Relaxed crystal structures

InNbRuS5 (R3m), relaxed in r2SCAN+rVV10:
{"group": "R3m", "cell": {"a": 3.541, "c": 43.697}, "sites": [["In", "3a", 0, 0, 0], ["Ru", "3a", 0, 0, 0.0779], ["Nb", "3a", 0, 0, 0.8687], ["S", "3a", 0, 0, 0.1687], ["S", "3a", 0, 0, 0.3019], ["S", "3a", 0, 0, 0.4345], ["S", "3a", 0, 0, 0.5686], ["S", "3a", 0, 0, 0.7088]]}

InNbRuS5 (I-4), relaxed in r2SCAN+rVV10:
{"group": "I-4", "cell": {"a": 15.835, "c": 10.107}, "sites": [["In", "8g", 0.5932, 0.7975, -0.0035], ["In", "8g", 0.9067, 0.951, 0.3676], ["Nb", "8g", 0.221, 0.8556, 0.8993], ["Nb", "8g", 0.2633, 0.9891, 0.0986], ["Ru", "8g", 0.3901, 0.946, 0.8867], ["Ru", "8g", 0.3409, 0.8192, 0.1124], ["S", "8g", 0.7035, 0.8492, 0.1428], ["S", "8g", 0.4808, 0.7589, 0.1452], ["S", "8g", 0.6693, 0.7008, 0.8547], ["S", "8g", 0.5423, 0.9139, 0.8551], ["S", "8g", 0.1178, 0.0607, 0.1157], ["S", "8g", 0.107, 0.0559, 0.6237], ["S", "8g", 0.4085, 0.9518, 0.1194], ["S", "8g", 0.3603, 0.7996, 0.8832], ["S", "8g", 0.1967, 0.8554, 0.1333], ["S", "8g", 0.2514, 0.0024, 0.8629]]}

InNbRuS5 (P1), relaxed in r2SCAN+rVV10:
{"group": "P1", "cell": {"a": 6.628, "b": 6.633, "c": 26.844, "alpha": 79.98, "beta": 94.08, "gamma": 119.99}, "sites": [["In", "1a", 0, 0, 0.053], ["In", "1a", 0.3362, 0.6665, 0.054], ["In", "1a", 0.668, 0.3346, 0.0542], ["In", "1a", 0.0106, 0.0797, 0.9474], ["In", "1a", 0.3439, 0.7457, 0.9487], ["In", "1a", 0.6771, 0.4122, 0.9487], ["S", "1a", 0.3292, -0.0342, 0.0986], ["S", "1a", -0.002, 0.2993, 0.0986], ["S", "1a", 0.6658, 0.6346, 0.0997], ["S", "1a", 0.3495, 0.1128, 0.9031], ["S", "1a", 0.0147, 0.4484, 0.9031], ["S", "1a", 0.6792, 0.7776, 0.903], ["Nb", "1a", 0.3328, 0.2483, 0.5017], ["Nb", "1a", 0.8488, 0.2834, 0.498], ["Ru", "1a", 0.3261, 0.6702, 0.504], ["Ru", "1a", 0.7621, 0.6719, 0.5033], ["S", "1a", 0.4857, 0.0006, 0.5503], ["S", "1a", 0.9587, 0.0011, 0.5498], ["S", "1a", 0.1381, 0.883, 0.4579], ["S", "1a", 0.6483, 0.9148, 0.4492], ["S", "1a", 0.4735, 0.4886, 0.567], ["S", "1a", 0.9885, 0.5293, 0.5597], ["S", "1a", 0.1616, 0.4242, 0.4389], ["S", "1a", 0.6428, 0.4245, 0.4386], ["Nb", "1a", 0.3338, 0.8721, 0.2737], ["Nb", "1a", 0.8173, 0.8365, 0.2775], ["Ru", "1a", 0.2465, 0.2595, 0.2792], ["Ru", "1a", 0.8112, 0.259, 0.2796], ["S", "1a", 0.4432, 0.5892, 0.3255], ["S", "1a", 0.9704, 0.5889, 0.3258], ["S", "1a", 0.1356, 0.5048, 0.225], ["S", "1a", 0.622, 0.4704, 0.2343], ["S", "1a", 0.4733, 0.1169, 0.3356], ["S", "1a", 0.9576, 0.0768, 0.3427], ["S", "1a", 0.1268, 1.0118, 0.2141], ["S", "1a", 0.6462, 1.0124, 0.2142], ["Nb", "1a", 0.3651, 0.6964, 0.7223], ["Nb", "1a", 0.8488, 0.6604, 0.7262], ["Ru", "1a", 0.2783, 0.0848, 0.7275], ["Ru", "1a", 0.8423, 0.0828, 0.7281], ["S", "1a", 0.475, 0.4136, 0.7746], ["S", "1a", 1.0022, 0.4116, 0.7745], ["S", "1a", 0.1646, 0.3278, 0.6733], ["S", "1a", 0.6544, 0.2959, 0.6821], ["S", "1a", 0.5053, -0.0556, 0.7837], ["S", "1a", 0.9903, -0.0973, 0.7912], ["S", "1a", 0.1586, 0.8366, 0.6629], ["S", "1a", 0.6773, 0.8352, 0.6633]]}

InNbRuS5 (I41/amd), relaxed in r2SCAN+rVV10:
{"group": "I4_1/amd", "origin": 2, "cell": {"a": 7.224, "c": 48.913}, "sites": [["In", "8c", 0, 0, 0], ["In", "8e", 0, 0.25, 0.0786], ["Nb", "16h", 0, 0.0448, 0.192], ["Ru", "16h", 0, 0.981, 0.4018], ["S", "16h", 0, 0.9632, 0.054], ["S", "16h", 0, 0.0007, 0.2451], ["S", "16h", 0, 0.0066, 0.4499], ["S", "16h", 0, 0.9546, 0.6472], ["S", "16h", 0, -0.0226, 0.8565]]}

InNbRuS5 (I-4), relaxed in r2SCAN+rVV10:
{"group": "I-4", "cell": {"a": 15.731, "c": 10.375}, "sites": [["In", "8g", 0.5997, 0.7877, 0.0067], ["In", "8g", 0.3927, 0.9476, 0.885], ["Nb", "8g", 0.2027, 0.8523, 0.9165], ["Nb", "8g", 0.2497, 0.9777, 0.1163], ["Ru", "8g", 0.9161, 0.9557, 0.3781], ["Ru", "8g", 0.335, 0.8062, 0.1236], ["S", "8g", 0.7052, 0.8577, 0.1423], ["S", "8g", 0.4801, 0.7403, 0.1385], ["S", "8g", 0.6529, 0.6866, 0.8482], ["S", "8g", 0.5507, 0.901, 0.8637], ["S", "8g", 0.1042, 0.0499, 0.1419], ["S", "8g", 0.0982, 0.0514, 0.6058], ["S", "8g", 0.3971, 0.9435, 0.1318], ["S", "8g", 0.3429, 0.7941, 0.8959], ["S", "8g", 0.1885, 0.8391, 0.1468], ["S", "8g", 0.2348, 0.0004, 0.8886]]}

InNbRuS5 (P1), relaxed in r2SCAN+rVV10:
{"group": "P1", "cell": {"a": 6.849, "b": 6.668, "c": 32.258, "alpha": 87.63, "beta": 91.01, "gamma": 120.9}, "sites": [["In", "1a", 0.3333, 0.6667, 0], ["In", "1a", 0.6702, 0.3413, 0], ["In", "1a", 0.3346, -0.0202, 0.1151], ["In", "1a", -0.0033, 0.3167, 0.1139], ["In", "1a", 0.658, 0.6412, 0.1148], ["In", "1a", 0.6697, 0.0287, 0.885], ["In", "1a", 0.0071, 0.6909, 0.8861], ["In", "1a", 0.3457, 0.3672, 0.8851], ["S", "1a", 0.327, -0.0046, 0.041], ["S", "1a", -0.0042, 0.3143, 0.0401], ["S", "1a", 0.6746, 0.6742, 0.0409], ["S", "1a", 0.6768, 0.0128, 0.959], ["S", "1a", 0.0079, 0.6935, 0.9599], ["S", "1a", 0.3292, 0.3341, 0.9591], ["S", "1a", 0.6634, -0.0262, 0.1497], ["S", "1a", -0.0091, 0.6395, 0.1494], ["S", "1a", 0.3193, 0.3021, 0.1497], ["S", "1a", 0.3404, 0.0343, 0.8505], ["S", "1a", 0.0129, 0.3683, 0.8505], ["S", "1a", 0.6848, 0.7065, 0.8504], ["Ru", "1a", -0.1741, 0.3865, 0.5362], ["Ru", "1a", 0.3259, 0.3865, 0.5362], ["Ru", "1a", -0.1724, -0.0982, 0.4638], ["Ru", "1a", 0.3276, -0.0981, 0.4638], ["Ru", "1a", 0.3192, 0.8616, 0.6067], ["Ru", "1a", 0.8192, 0.8614, 0.6067], ["Ru", "1a", 0.3241, 0.4066, 0.3934], ["Ru", "1a", 0.8242, 0.4068, 0.3934], ["Nb", "1a", 0.3287, 0.8649, 0.701], ["Nb", "1a", 0.8283, 0.8642, 0.701], ["Nb", "1a", 0.3172, 0.3427, 0.6986], ["Nb", "1a", 0.8186, 0.343, 0.6987], ["Nb", "1a", 0.3268, 0.9271, 0.3014], ["Nb", "1a", 0.826, 0.9272, 0.3014], ["Nb", "1a", 0.3376, 0.4492, 0.2991], ["Nb", "1a", 0.8383, 0.4504, 0.2991], ["S", "1a", 0.0146, 0.7686, 0.5083], ["S", "1a", 0.5146, 0.7686, 0.5083], ["S", "1a", 0.015, 0.2721, 0.4918], ["S", "1a", 0.515, 0.2721, 0.4918], ["S", "1a", 0.1361, 0.0019, 0.5665], ["S", "1a", 0.6361, 0.0019, 0.5665], ["S", "1a", 0.1392, 0.5301, 0.4336], ["S", "1a", 0.6392, 0.5301, 0.4336], ["S", "1a", 0.1388, 0.5054, 0.5781], ["S", "1a", 0.6388, 0.5054, 0.5781], ["S", "1a", 0.1424, 0.0385, 0.422], ["S", "1a", 0.6425, 0.0385, 0.422], ["S", "1a", -0.0053, 0.2048, 0.649], ["S", "1a", 0.4951, 0.2054, 0.649], ["S", "1a", -0.0087, 0.6974, 0.6541], ["S", "1a", 0.4909, 0.6973, 0.654], ["S", "1a", -0.0088, 0.1809, 0.7482], ["S", "1a", 0.4932, 0.1838, 0.7479], ["S", "1a", -0.012, 0.6756, 0.748], ["S", "1a", 0.4862, 0.6748, 0.7477], ["S", "1a", -0.002, 0.2627, 0.346], ["S", "1a", 0.4985, 0.2628, 0.346], ["S", "1a", 0.0012, 0.7686, 0.351], ["S", "1a", 0.5009, 0.7679, 0.351], ["S", "1a", -0.0009, 0.2805, 0.252], ["S", "1a", 0.5008, 0.2804, 0.2523], ["S", "1a", 0.0028, 0.7891, 0.252], ["S", "1a", 0.5014, 0.7861, 0.252]]}

InNbRuS5 (P1), relaxed in r2SCAN+rVV10:
{"group": "P1", "cell": {"a": 6.923, "b": 6.687, "c": 35.435, "alpha": 93.13, "beta": 86.55, "gamma": 121.26}, "sites": [["In", "1a", 0.01, 0, 0.14], ["In", "1a", 0.5105, 0.0007, 0.1398], ["In", "1a", 0.5235, 0.3963, 0.6671], ["In", "1a", 0.1576, 0.4091, 0.7623], ["In", "1a", 0.4902, 0.0775, 0.763], ["In", "1a", 0.8238, 0.7426, 0.7632], ["In", "1a", 0.4856, 0.4272, 0.8753], ["In", "1a", 0.8216, 0.0987, 0.8749], ["In", "1a", 0.15, 0.7626, 0.8751], ["S", "1a", 0.8364, 0.4044, 0.7273], ["S", "1a", 0.503, 0.7396, 0.7276], ["S", "1a", 0.1672, 0.0677, 0.7273], ["S", "1a", 0.485, 0.4164, 0.8067], ["S", "1a", 0.8204, 0.0859, 0.8065], ["S", "1a", 0.1509, 0.7495, 0.8067], ["S", "1a", 0.8051, 0.4336, 0.906], ["S", "1a", 0.4733, 0.7686, 0.9042], ["S", "1a", 0.1383, 0.1008, 0.9059], ["Ru", "1a", -0.0561, 0.4919, 0.3404], ["Ru", "1a", 0.4441, 0.4928, 0.3403], ["Ru", "1a", -0.0414, -0.0193, 0.2742], ["Ru", "1a", 0.4589, -0.019, 0.2742], ["Ru", "1a", -0.0694, 0.0037, 0.404], ["Ru", "1a", 0.4267, -0.0013, 0.4038], ["Ru", "1a", -0.0255, 0.4732, 0.2102], ["Ru", "1a", 0.4743, 0.4729, 0.2102], ["Ru", "1a", 0.4359, 0.522, 0.4688], ["Nb", "1a", 0.8982, 0.5468, 0.4803], ["Nb", "1a", 0.5499, 0.8799, 0.5657], ["Nb", "1a", 1.0573, 0.8757, 0.5626], ["Nb", "1a", 0.5535, 0.3756, 0.5635], ["Nb", "1a", 1.0512, 0.3787, 0.5646], ["Nb", "1a", 0.0807, 0.0798, 0.0359], ["Nb", "1a", 0.5802, 0.0789, 0.036], ["Nb", "1a", 0.0729, 0.5679, 0.0381], ["Nb", "1a", 0.575, 0.568, 0.0381], ["S", "1a", 0.1408, 0.8693, 0.3142], ["S", "1a", 0.6405, 0.8699, 0.3144], ["S", "1a", 0.1427, 0.3655, 0.3], ["S", "1a", 0.6438, 0.3668, 0.2999], ["S", "1a", 0.2497, 0.1188, 0.3651], ["S", "1a", 0.7488, 0.1176, 0.3659], ["S", "1a", 0.2719, 0.5921, 0.2493], ["S", "1a", 0.7721, 0.5922, 0.2493], ["S", "1a", 0.2462, 0.6195, 0.38], ["S", "1a", 0.7477, 0.6246, 0.3789], ["S", "1a", 0.2806, 0.1001, 0.2344], ["S", "1a", 0.7808, 0.1005, 0.2344], ["S", "1a", 0.1183, 0.3838, 0.4343], ["S", "1a", 0.6048, 0.3755, 0.4318], ["S", "1a", 0.1684, 0.8452, 0.1863], ["S", "1a", 0.6678, 0.8453, 0.1864], ["S", "1a", 0.1015, 0.8763, 0.4445], ["S", "1a", 0.6119, 0.8889, 0.4455], ["S", "1a", 0.2034, 0.4026, 0.164], ["S", "1a", 0.7034, 0.4029, 0.164], ["S", "1a", 0.2344, 0.2171, 0.5197], ["S", "1a", 0.7244, 0.1955, 0.5201], ["S", "1a", 0.2374, 0.7021, 0.5196], ["S", "1a", 0.7101, 0.7086, 0.5202], ["S", "1a", 0.2101, 0.2184, 0.6067], ["S", "1a", 0.7105, 0.2233, 0.6087], ["S", "1a", 0.208, 0.7224, 0.6083], ["S", "1a", 0.7169, 0.7225, 0.6073], ["S", "1a", -0.1044, 0.2371, 0.081], ["S", "1a", 0.3957, 0.2372, 0.081], ["S", "1a", -0.0992, 0.7477, 0.0808], ["S", "1a", 0.4002, 0.7467, 0.081], ["S", "1a", -0.0801, 0.2326, -0.007], ["S", "1a", 0.4211, 0.2329, -0.007], ["S", "1a", -0.0816, 0.7299, -0.0052], ["S", "1a", 0.4164, 0.727, -0.0042]]}

In2S3 (P-31m), relaxed in r2SCAN+rVV10:
{"group": "P-31m", "cell": {"a": 6.754, "c": 12.638}, "sites": [["In", "2c", "1/3", "2/3", 0], ["In", "6k", 0.3377, 0, 0.2918], ["S", "6k", 0.3247, 0, 0.1034], ["S", "6k", 0.6699, 0, 0.3803]]}

InNbRuS5 (P1), relaxed in r2SCAN+rVV10:
{"group": "P1", "cell": {"a": 6.932, "b": 6.726, "c": 31.656, "alpha": 88.96, "beta": 89.16, "gamma": 121.02}, "sites": [["In", "1a", 0.3333, 0.6667, 0], ["In", "1a", 0.672, 0.3435, 0], ["In", "1a", 0.3217, -0.0109, 0.1165], ["In", "1a", -0.0164, 0.3269, 0.1165], ["In", "1a", 0.6462, 0.6518, 0.1163], ["In", "1a", 0.6852, 0.0235, 0.8834], ["In", "1a", 0.0232, 0.6859, 0.8835], ["In", "1a", 0.3604, 0.3609, 0.8838], ["S", "1a", 0.3253, -0.0016, 0.0412], ["S", "1a", -0.0091, 0.3212, 0.0412], ["S", "1a", 0.6683, 0.6755, 0.041], ["S", "1a", 0.6795, 0.0115, 0.9588], ["S", "1a", 0.0145, 0.6892, 0.9588], ["S", "1a", 0.3367, 0.334, 0.959], ["S", "1a", 0.6438, -0.0172, 0.1514], ["S", "1a", -0.0263, 0.654, 0.1514], ["S", "1a", 0.3041, 0.3136, 0.1513], ["S", "1a", 0.3633, 0.0301, 0.8484], ["S", "1a", 0.0329, 0.3586, 0.8488], ["S", "1a", 0.7025, 0.6987, 0.8487], ["Ru", "1a", -0.2209, 0.3201, 0.5363], ["Ru", "1a", 0.2781, 0.3204, 0.5362], ["Ru", "1a", -0.2111, -0.1677, 0.4637], ["Ru", "1a", 0.2899, -0.168, 0.4637], ["Ru", "1a", 0.2636, 0.8, 0.6083], ["Ru", "1a", 0.7614, 0.7955, 0.609], ["Ru", "1a", 0.2939, 0.3313, 0.3909], ["Ru", "1a", 0.7958, 0.3355, 0.3916], ["Nb", "1a", 0.2777, 0.8406, 0.7013], ["Nb", "1a", 0.7583, 0.8018, 0.7021], ["Nb", "1a", 0.2531, 0.2659, 0.6977], ["Nb", "1a", 0.7282, 0.2659, 0.6977], ["Nb", "1a", 0.2868, 0.8307, 0.3022], ["Nb", "1a", 0.8121, 0.8308, 0.3022], ["Nb", "1a", 0.3184, 0.3681, 0.2978], ["Nb", "1a", 0.8378, 0.4067, 0.2986], ["S", "1a", -0.0292, 0.7008, 0.5081], ["S", "1a", 0.4709, 0.7013, 0.5083], ["S", "1a", -0.0266, 0.204, 0.4916], ["S", "1a", 0.4732, 0.2034, 0.4918], ["S", "1a", 0.0836, -0.0646, 0.5665], ["S", "1a", 0.5849, -0.0642, 0.5666], ["S", "1a", 0.1047, 0.4576, 0.4333], ["S", "1a", 0.6035, 0.4572, 0.4334], ["S", "1a", 0.0844, 0.4377, 0.5793], ["S", "1a", 0.5847, 0.4381, 0.5785], ["S", "1a", 0.1081, -0.0361, 0.4214], ["S", "1a", 0.608, -0.0363, 0.4207], ["S", "1a", -0.0667, 0.1446, 0.6491], ["S", "1a", 0.4415, 0.1607, 0.645], ["S", "1a", -0.0668, 0.6414, 0.6547], ["S", "1a", 0.4293, 0.6414, 0.6547], ["S", "1a", 0.0736, -0.0499, 0.7515], ["S", "1a", 0.5847, -0.05, 0.7515], ["S", "1a", 0.0825, 0.4554, 0.7406], ["S", "1a", 0.5785, 0.4481, 0.7464], ["S", "1a", -0.0246, 0.1921, 0.3452], ["S", "1a", 0.4792, 0.1921, 0.3452], ["S", "1a", -0.0154, 0.7082, 0.3549], ["S", "1a", 0.4777, 0.6936, 0.3508], ["S", "1a", 0.1519, 0.029, 0.2535], ["S", "1a", 0.654, 0.0342, 0.2594], ["S", "1a", 0.1596, 0.5326, 0.2484], ["S", "1a", 0.6486, 0.5327, 0.2484]]}

InNbRuS5 (Pm), relaxed in r2SCAN+rVV10:
{"group": "Pm", "cell": {"a": 8.244, "b": 3.58, "c": 11.392, "beta": 108.83}, "sites": [["In", "1a", 0, 0, 0], ["In", "1b", 0.0253, 0.5, 0.4007], ["Ru", "1a", 0.3813, 0, 0.6083], ["Ru", "1b", 0.4106, 0.5, 0.2599], ["Nb", "1a", 0.5867, 0, 0.1451], ["Nb", "1b", 0.6337, 0.5, 0.7651], ["S", "1a", 0.0582, 0, 0.5531], ["S", "1a", 0.2002, 0, 0.2156], ["S", "1a", 0.606, 0, 0.3506], ["S", "1a", 0.6785, 0, 0.6376], ["S", "1a", 0.6729, 0, 0.9386], ["S", "1b", 0.3485, 0.5, 0.4598], ["S", "1b", 0.3455, 0.5, 0.7408], ["S", "1b", 0.3903, 0.5, 0.0491], ["S", "1b", 0.8264, 0.5, 0.1877], ["S", "1b", 0.9781, 0.5, 0.8494]]}
